Relaxed surfaces of PtLi5Zr6Cu24 (P-4m2)

Miller indices refer to the conventional cell with roughly a = 4.8 Å, c = 20.5 Å. A slab's termination, or an adsorbate's site, needn't be the most stable one. Unless it was free, the lattice is the bulk crystal's, which may come from another functional.

A (001) slab (48 Cu, 10 Li, 2 Pt and 12 Zr atoms), relaxed in PBEsol with the first 46 atoms held:
72
Lattice="6.8574 0 0 0 6.8574 0 0 0 35.6562" pbc="T T F"
Cu 0.863 0.863 11.819
Cu 2.566 2.566 11.819
Cu 4.292 4.292 11.819
Cu 5.995 5.995 11.819
Zr 5.143 1.714 12.68
Zr 1.714 5.143 12.68
Cu 2.565 0.864 13.534
Cu 0.864 2.565 13.534
Cu 5.993 4.293 13.534
Cu 4.293 5.993 13.534
Li 0 0 14.406
Li 3.429 3.429 14.406
Cu 4.29 0.862 15.266
Cu 5.996 2.567 15.266
Cu 0.862 4.29 15.266
Cu 2.567 5.996 15.266
Zr 1.714 1.714 16.151
Zr 5.143 5.143 16.151
Cu 5.992 0.866 16.981
Cu 4.295 2.563 16.981
Cu 2.563 4.295 16.981
Cu 0.866 5.992 16.981
Li 3.429 0 17.871
Li 0 3.429 17.871
Cu 0.863 0.863 18.697
Cu 2.566 2.566 18.697
Cu 4.291 4.291 18.697
Cu 5.995 5.995 18.697
Zr 5.143 1.714 19.679
Zr 1.714 5.143 19.679
Cu 2.573 0.855 20.398
Cu 0.855 2.573 20.398
Cu 6.002 4.284 20.398
Cu 4.284 6.002 20.398
Pt 0 0 21.281
Pt 3.429 3.429 21.281
Cu 4.284 0.855 22.165
Cu 6.002 2.573 22.165
Cu 0.855 4.284 22.165
Cu 2.573 6.002 22.165
Zr 1.714 1.714 22.884
Zr 5.143 5.143 22.884
Cu 5.995 0.863 23.865
Cu 4.291 2.566 23.865
Cu 2.566 4.291 23.865
Cu 0.863 5.995 23.865
Li 0 0 7.368
Cu 4.297 0.794 8.429
Cu 6.063 2.561 8.429
Cu 0.794 4.297 8.429
Cu 2.561 6.063 8.429
Zr 1.737 1.737 9.326
Zr 5.12 5.12 9.326
Cu 6.003 0.855 10.08
Cu 4.287 2.57 10.062
Cu 2.57 4.287 10.062
Cu 0.855 6.003 10.08
Li 3.429 0 10.971
Li 0 3.429 10.971
Li 3.429 0 24.676
Li 0 3.429 24.676
Cu 0.86 0.86 25.601
Cu 2.574 2.574 25.585
Cu 4.284 4.284 25.585
Cu 5.997 5.997 25.601
Zr 5.168 1.69 26.325
Zr 1.69 5.168 26.325
Cu 2.633 0.866 27.232
Cu 0.866 2.633 27.232
Cu 5.991 4.225 27.232
Cu 4.225 5.991 27.232
Li 3.429 3.429 28.28

A (001) slab (24 Cu, 5 Li, 1 Pt and 6 Zr atoms), relaxed in PBEsol with the first 21 atoms held:
36
Lattice="4.8489 0 0 0 4.8489 0 0 0 34.7839" pbc="T T F"
Zr 2.424 0 11.808
Cu 1.203 2.424 12.661
Cu 3.646 2.424 12.661
Li 0 0 13.534
Cu 2.424 1.206 14.394
Cu 2.424 3.643 14.394
Zr 0 2.424 15.279
Cu 1.224 0 16.109
Cu 3.624 0 16.109
Li 2.424 2.424 16.999
Cu 0 1.22 17.825
Cu 0 3.629 17.825
Zr 2.424 0 18.806
Cu 1.215 2.424 19.525
Cu 3.634 2.424 19.525
Pt 0 0 20.409
Cu 2.424 1.215 21.292
Cu 2.424 3.634 21.292
Zr 0 2.424 22.011
Cu 1.22 0 22.993
Cu 3.629 0 22.993
Cu 2.424 1.249 7.577
Cu 2.424 3.6 7.577
Zr 0 2.424 8.429
Cu 1.207 0 9.204
Cu 3.642 0 9.204
Li 2.424 2.424 10.087
Cu 0 1.226 10.937
Cu 0 3.623 10.937
Li 2.424 2.424 23.798
Cu 0 1.215 24.737
Cu 0 3.634 24.737
Zr 2.424 0 25.428
Cu 1.248 2.424 26.39
Cu 3.601 2.424 26.39
Li 0 0 27.407

A (103) slab (72 Cu, 15 Li, 3 Pt and 18 Zr atoms), relaxed in PBEsol with the first 36 atoms held:
108
Lattice="4.8489 0 0 0 25.2644 0 0 0 25.4387" pbc="T T F"
Li 0 2.829 11.477
Li 2.424 7.048 11.483
Li 0 11.268 11.489
Li 2.424 15.497 11.502
Pt 0 19.681 11.483
Li 2.424 23.865 11.465
Cu 2.424 1.431 11.968
Cu 0 5.647 11.969
Cu 2.424 9.862 11.97
Cu 0 14.078 11.971
Cu 2.424 18.259 11.968
Cu 0 22.496 11.973
Zr 2.424 20.991 12.406
Zr 0 0.006 12.455
Zr 2.424 4.24 12.471
Zr 0 8.46 12.478
Zr 2.424 12.694 12.494
Zr 0 16.974 12.543
Cu 2.424 16.866 13.946
Cu 2.424 0.028 13.961
Cu 1.203 2.146 13.962
Cu 3.646 2.146 13.962
Cu 0 4.241 13.964
Cu 1.22 6.361 13.964
Cu 3.629 6.361 13.964
Cu 2.424 8.455 13.968
Cu 1.206 10.575 13.967
Cu 3.643 10.575 13.967
Cu 0 12.668 13.973
Cu 1.22 14.776 13.96
Cu 3.629 14.776 13.96
Cu 1.215 19.007 13.974
Cu 3.634 19.007 13.974
Cu 0 21.09 13.969
Cu 1.224 23.196 13.959
Cu 3.624 23.196 13.959
Li 0 5.639 7.242
Li 2.424 9.854 7.24
Li 0 14.067 7.241
Li 2.424 1.435 7.267
Li 2.424 18.258 7.287
Cu 2.424 21.078 7.93
Pt 0 22.47 7.878
Cu 0 25.238 7.947
Cu 2.424 4.237 7.98
Cu 0 8.453 7.983
Cu 2.424 12.658 7.987
Cu 0 16.853 7.985
Zr 2.424 23.745 8.505
Zr 0 2.835 8.653
Zr 2.424 7.042 8.659
Zr 0 11.259 8.661
Zr 2.424 15.47 8.674
Zr 0 19.779 8.679
Cu 1.233 0.725 9.936
Cu 3.616 0.725 9.936
Cu 2.424 19.647 9.927
Cu 2.424 2.823 9.984
Cu 1.201 4.945 9.982
Cu 3.648 4.945 9.982
Cu 0 7.036 9.984
Cu 1.223 9.159 9.985
Cu 3.626 9.159 9.985
Cu 2.424 11.247 9.991
Cu 1.203 13.369 9.989
Cu 3.646 13.369 9.989
Cu 0 15.456 9.994
Cu 1.22 17.571 9.974
Cu 3.629 17.571 9.974
Cu 1.235 21.791 10.06
Cu 3.614 21.791 10.06
Cu 0 23.916 10.051
Li 0 0.025 15.447
Pt 0 16.886 15.359
Li 2.424 21.062 15.433
Li 2.424 4.248 15.452
Li 0 8.472 15.455
Li 2.424 12.702 15.477
Cu 0 2.847 15.919
Cu 2.424 7.065 15.922
Cu 0 11.293 15.928
Cu 2.424 15.481 15.931
Cu 0 19.673 15.929
Cu 2.424 23.896 15.916
Zr 2.424 1.436 16.413
Zr 0 5.666 16.413
Zr 2.424 9.895 16.421
Zr 0 14.21 16.406
Zr 2.424 18.193 16.367
Zr 0 22.458 16.411
Cu 0 1.422 17.863
Cu 1.228 3.563 17.861
Cu 3.621 3.563 17.861
Cu 2.424 5.641 17.868
Cu 1.196 7.782 17.861
Cu 3.653 7.782 17.861
Cu 0 9.859 17.867
Cu 1.224 12.001 17.869
Cu 3.625 12.001 17.869
Cu 2.424 14.067 17.888
Cu 1.203 16.195 17.924
Cu 3.645 16.195 17.924
Cu 0 18.271 17.893
Cu 1.235 20.384 17.866
Cu 3.614 20.384 17.866
Cu 2.424 22.47 17.853
Cu 1.195 24.606 17.859
Cu 3.654 24.606 17.859

A (101) slab (72 Cu, 15 Li, 3 Pt and 18 Zr atoms), relaxed in PBEsol with the first 42 atoms held:
108
Lattice="4.8489 0 0 0 21.2177 0 0 0 28.9755" pbc="T T F"
Li 0 5.585 11.826
Li 2.424 16.236 11.836
Cu 0 1.128 12.033
Cu 2.424 11.734 12.034
Zr 2.424 7.265 12.221
Zr 0 17.995 12.249
Cu 2.424 4.472 12.804
Cu 1.22 9.79 12.813
Cu 3.629 9.79 12.813
Cu 0 15.095 12.801
Cu 1.215 20.416 12.817
Cu 3.634 20.416 12.817
Li 2.424 1.658 13.395
Li 0 12.308 13.404
Cu 0 7.824 13.605
Cu 2.424 18.419 13.591
Zr 0 3.332 13.788
Zr 2.424 14.007 13.803
Cu 0 0.578 14.378
Cu 1.203 5.88 14.386
Cu 3.646 5.88 14.386
Cu 2.424 11.184 14.376
Cu 1.22 16.486 14.385
Cu 3.629 16.486 14.385
Li 2.424 8.393 14.976
Pt 0 19.001 14.976
Cu 2.424 3.915 15.176
Cu 0 14.535 15.185
Zr 2.424 20.562 15.342
Zr 0 10.074 15.37
Cu 1.224 1.97 15.958
Cu 3.624 1.97 15.958
Cu 0 7.274 15.95
Cu 1.206 12.592 15.961
Cu 3.643 12.592 15.961
Cu 2.424 17.864 15.956
Li 0 4.477 16.547
Li 2.424 15.128 16.557
Cu 0 0.02 16.754
Cu 2.424 10.626 16.755
Zr 2.424 6.157 16.941
Zr 0 16.887 16.97
Zr 2.424 8.307 7.794
Zr 0 19.079 7.861
Cu 2.424 5.513 8.119
Cu 0 16.14 8.121
Cu 1.212 0.267 8.156
Cu 3.637 0.267 8.156
Cu 1.226 10.78 8.226
Cu 3.623 10.78 8.226
Li 2.424 2.716 8.364
Li 0 13.313 8.357
Cu 0 8.846 8.842
Cu 2.424 19.519 8.849
Zr 0 4.53 9.176
Zr 2.424 15.158 9.194
Cu 0 1.779 9.542
Cu 2.424 12.373 9.543
Cu 1.199 6.963 9.707
Cu 3.65 6.963 9.707
Cu 1.235 17.574 9.681
Cu 3.614 17.574 9.681
Li 2.424 9.518 10.331
Pt 0 20.061 10.329
Cu 2.424 5.002 10.467
Cu 0 15.632 10.471
Zr 2.424 0.502 10.618
Zr 0 11.243 10.64
Cu 1.217 3.074 11.218
Cu 3.632 3.074 11.218
Cu 0 8.404 11.227
Cu 1.213 13.702 11.224
Cu 3.636 13.702 11.224
Cu 2.424 18.985 11.237
Cu 2.424 3.378 17.538
Cu 1.221 8.658 17.513
Cu 3.628 8.658 17.513
Cu 0 14.023 17.542
Cu 1.222 19.303 17.508
Cu 3.627 19.303 17.508
Li 2.424 0.557 18.103
Li 0 11.219 18.105
Cu 0 6.666 18.322
Cu 2.424 17.267 18.288
Zr 0 2.233 18.506
Zr 2.424 12.921 18.506
Cu 2.424 10.043 19.06
Cu 0 20.669 19.072
Cu 1.197 4.732 19.185
Cu 3.652 4.732 19.185
Cu 1.212 15.382 19.227
Cu 3.637 15.382 19.227
Pt 0 17.932 19.565
Cu 2.424 2.719 19.891
Li 2.424 7.095 19.902
Cu 0 13.364 19.898
Zr 0 8.987 19.954
Zr 2.424 19.476 19.952
Cu 1.21 11.439 20.621
Cu 3.639 11.439 20.621
Cu 1.218 0.792 20.654
Cu 3.631 0.792 20.654
Cu 0 6.352 20.652
Cu 2.424 16.967 20.651
Li 0 3.352 21.324
Cu 2.424 9.345 21.326
Li 2.424 14.001 21.339
Cu 0 19.894 21.332

A (102) slab (72 Cu, 15 Li, 3 Pt and 18 Zr atoms), relaxed in PBEsol with the first 42 atoms held:
108
Lattice="4.8489 0 0 0 22.8195 0 0 0 27.8098" pbc="T T F"
Cu 1.224 22.59 11.531
Cu 3.624 22.59 11.531
Li 2.424 6.258 11.898
Cu 2.424 9.113 11.889
Zr 2.424 11.994 11.913
Cu 0 20.518 11.906
Cu 1.215 18.467 12.274
Cu 3.634 18.467 12.274
Li 0 2.102 12.626
Cu 0 4.962 12.62
Zr 0 7.821 12.632
Cu 2.424 16.354 12.618
Cu 1.22 14.299 12.995
Cu 3.629 14.299 12.995
Li 2.424 20.754 13.348
Cu 2.424 0.811 13.352
Zr 2.424 3.664 13.359
Cu 0 12.225 13.374
Cu 1.206 10.162 13.732
Cu 3.643 10.162 13.732
Cu 2.424 8.075 14.101
Pt 0 16.637 14.093
Cu 0 19.495 14.087
Zr 0 22.311 14.079
Cu 1.22 6.012 14.461
Cu 3.629 6.012 14.461
Cu 0 3.925 14.829
Li 2.424 12.52 14.839
Cu 2.424 15.321 14.817
Zr 2.424 18.088 14.774
Cu 1.203 1.861 15.191
Cu 3.646 1.861 15.191
Cu 0 11.205 15.547
Li 0 8.353 15.561
Zr 0 14.156 15.607
Cu 2.424 22.594 15.558
Cu 1.224 20.53 15.921
Cu 3.624 20.53 15.921
Li 2.424 4.197 16.288
Cu 2.424 7.053 16.279
Zr 2.424 9.933 16.302
Cu 0 18.458 16.296
Li 2.424 8.282 7.232
Cu 2.424 11.105 7.514
Cu 0 22.739 7.668
Zr 2.424 14.018 7.812
Li 0 4.078 7.911
Cu 1.217 20.511 7.975
Cu 3.632 20.511 7.975
Cu 0 7.043 8.199
Cu 2.424 18.454 8.284
Zr 0 9.934 8.383
Cu 1.205 16.339 8.617
Cu 3.644 16.339 8.617
Li 2.424 0.032 8.683
Cu 2.424 2.883 8.916
Cu 0 14.291 8.967
Zr 2.424 5.771 9.109
Cu 1.201 12.226 9.353
Cu 3.648 12.226 9.353
Cu 2.424 10.141 9.726
Cu 0 21.586 9.708
Zr 0 1.595 9.822
Pt 0 18.677 9.781
Cu 1.219 8.085 10.051
Cu 3.629 8.085 10.051
Cu 0 5.994 10.424
Cu 2.424 17.374 10.42
Zr 2.424 20.14 10.401
Li 2.424 14.594 10.521
Cu 1.204 3.933 10.777
Cu 3.645 3.933 10.777
Cu 2.424 1.834 11.146
Li 0 10.419 11.209
Cu 0 13.274 11.16
Zr 0 16.209 11.233
Cu 1.223 16.418 16.652
Cu 3.626 16.418 16.652
Li 0 0.046 17.024
Cu 0 2.898 16.995
Zr 0 5.764 17.027
Cu 2.424 14.285 16.996
Cu 1.239 12.235 17.371
Cu 3.61 12.235 17.371
Zr 2.424 1.617 17.728
Li 2.424 18.673 17.743
Cu 2.424 21.57 17.723
Cu 0 10.18 17.76
Cu 1.197 8.094 18.164
Cu 3.652 8.094 18.164
Pt 0 14.574 18.375
Zr 0 20.254 18.435
Cu 2.424 6.004 18.478
Cu 0 17.278 18.539
Cu 1.222 3.962 18.8
Cu 3.627 3.962 18.8
Zr 2.424 15.988 19.082
Cu 0 1.85 19.168
Li 2.424 10.356 19.35
Cu 2.424 13.301 19.28
Cu 1.194 22.621 19.509
Cu 3.655 22.621 19.509
Zr 0 12.265 19.718
Cu 0 9.381 19.925
Cu 2.424 20.532 19.894
Li 0 6.326 20.004
Cu 1.224 18.486 20.152
Cu 3.625 18.486 20.152
